Relaxed surfaces of ScInS3 (R3c)

Miller indices refer to the conventional cell with roughly a = 6.5 Å, c = 17.6 Å. A slab's termination, or an adsorbate's site, needn't be the most stable one. Unless it was free, the lattice is the bulk crystal's, which may come from another functional.

A (0001) slab (6 In, 18 S and 6 Sc atoms), relaxed in r2SCAN with the first 15 atoms held:
30
Lattice="6.5371 0 0 -3.2686 5.6613 0 0 0 31.9674" pbc="T T F"
S -1.053 2.075 11.677
S 1.998 3.712 11.677
S -0.945 5.536 11.677
In 0 0 12.735
Sc 0 3.774 13.341
S 0.945 1.761 14.623
S -2.216 3.962 14.623
S 1.27 5.599 14.623
In 3.269 1.887 15.681
Sc 0 0 16.287
S 2.216 0.188 17.568
S 5.267 1.825 17.568
S 2.323 3.649 17.568
In 0 3.774 18.626
Sc 3.269 1.887 19.232
S 4.332 0.14 8.672
S 1.224 1.839 8.672
S 4.249 3.682 8.672
Sc 0 0 9.695
In 0 3.774 9.685
Sc 3.269 1.887 10.176
S 1.08 2.017 20.492
S -2.062 3.718 20.492
S 0.982 5.588 20.492
In 0 0 21.948
Sc 0 3.774 22.176
In 3.269 1.887 22.863
S -0.927 1.841 23.507
S 2.138 3.938 23.507
S -1.21 5.544 23.507

A (11-20) slab (8 In, 24 S and 8 Sc atoms), relaxed in r2SCAN:
40
Lattice="6.9963 0 0 0.8883 9.5338 0 0 0 27.2466" pbc="T T F"
S 4.134 7.533 7.264
S 1.1 1.051 7.729
S 6.069 3.744 7.767
In 4.689 5.642 8.627
Sc 2.322 8.272 8.702
Sc 1.348 3.266 8.871
In 5.844 1.376 9.007
S 2.092 5.639 9.435
S 6.869 8.52 9.654
S 3.673 2.399 9.991
S 0.243 2.519 10.939
S 3.411 8.586 10.951
S 5.265 5.663 11.082
In 2.727 6.167 11.94
Sc 5.817 8.052 11.893
In 2.261 1.337 12.022
Sc 5.053 3.303 12.036
S 4.776 0.889 12.926
S 2.795 3.856 13.05
S 0.818 7.232 13.237
S 4.317 7.232 14.01
S 6.293 3.856 14.196
S 1.278 0.889 14.321
In 5.759 1.337 15.225
Sc 1.554 3.303 15.211
In 6.225 6.167 15.307
Sc 2.319 8.052 15.353
S 1.767 5.663 16.164
S 3.741 2.519 16.308
S 6.909 8.586 16.295
S 7.172 2.399 17.255
S 3.371 8.52 17.593
S 5.59 5.639 17.812
In 2.346 1.376 18.239
Sc 4.847 3.266 18.376
Sc 5.82 8.272 18.545
In 1.191 5.642 18.62
S 4.598 1.051 19.517
S 2.571 3.744 19.48
S 7.632 7.533 19.983

A (01-12) slab (6 In, 18 S and 6 Sc atoms), relaxed in r2SCAN with the first 10 atoms held:
30
Lattice="6.5371 0 0 0 6.9963 0 0 0 27.3478" pbc="T T F"
S 4.214 1.636 12.217
S 5.592 5.134 12.217
In 0 2.595 12.682
In 3.269 6.093 12.682
S 1.27 0.653 13.752
S 1.998 4.151 13.752
Sc 3.269 2.087 14.597
Sc 0 5.585 14.597
S 5.484 3.268 15.131
S 4.321 6.766 15.131
S 2.544 1.013 7.351
S 0.724 4.511 7.351
In 0.474 2.118 8.174
In 2.795 5.616 8.174
S 5.414 0.366 8.88
S 4.392 3.864 8.88
Sc 3.399 1.694 9.782
Sc 6.406 5.193 9.782
S 1.203 3.001 10.449
S 2.066 6.5 10.449
S 2.246 2.115 16.875
S 1.022 5.613 16.875
In 6.478 3.062 17.564
In 3.328 6.561 17.564
S 5.252 1.11 18.65
S 4.554 4.608 18.65
Sc 3.05 2.493 19.161
Sc 0.219 5.991 19.161
S 2.212 0.252 19.887
S 1.057 3.75 19.887

A (10-17) slab (10 In, 30 S and 10 Sc atoms), relaxed in r2SCAN with the first 20 atoms held:
50
Lattice="6.5371 0 0 -3.2686 14.4637 0 0 0 27.0363" pbc="T T F"
S 1.998 7.56 11.516
S 0.945 1.248 11.926
In 0 11.381 12.062
S -1.053 9.055 12.183
Sc 3.269 13.351 12.277
S 4.539 2.913 12.669
S 2.323 11.065 13.079
In 0 6.735 13.215
S 1.053 4.409 13.336
Sc 3.269 8.705 13.43
S -1.27 12.73 13.822
S 4.214 6.418 14.232
In 0 2.088 14.367
S 2.216 14.226 14.489
Sc 3.269 4.058 14.583
S 1.27 8.084 14.975
S 2.323 1.772 15.385
In 3.269 11.905 15.52
S 4.321 9.579 15.641
Sc 0 13.875 15.736
S 2.37 12.831 7.55
S 2.416 0.613 8.272
S 4.398 8.759 8.388
In 0.089 0.227 8.927
In 3.211 10.76 8.916
Sc 0.245 12.936 8.94
S 5.413 2.344 9.089
S 0.823 10.488 9.579
S 2.24 4.009 9.876
Sc -0.378 8.226 10.012
S -1.951 12.342 10.292
In 3.285 1.791 10.534
S -0.946 5.849 10.684
S 1.13 13.854 11.009
Sc 0.06 3.476 11.055
In 3.28 5.442 11.635
S 5.356 3.368 16.108
S 0.941 11.634 16.387
S 2.228 4.968 16.753
Sc 0.174 9.224 16.877
In 3.157 7.321 17.197
S -2.037 13.3 17.204
Sc 0.057 0.992 17.302
S -0.969 7.031 17.528
S 4.29 0.489 17.906
Sc -0.169 4.676 18.056
In 3.307 2.794 18.259
S 1.833 8.737 18.575
S 0.962 2.504 18.98
S 4.594 4.292 19.612
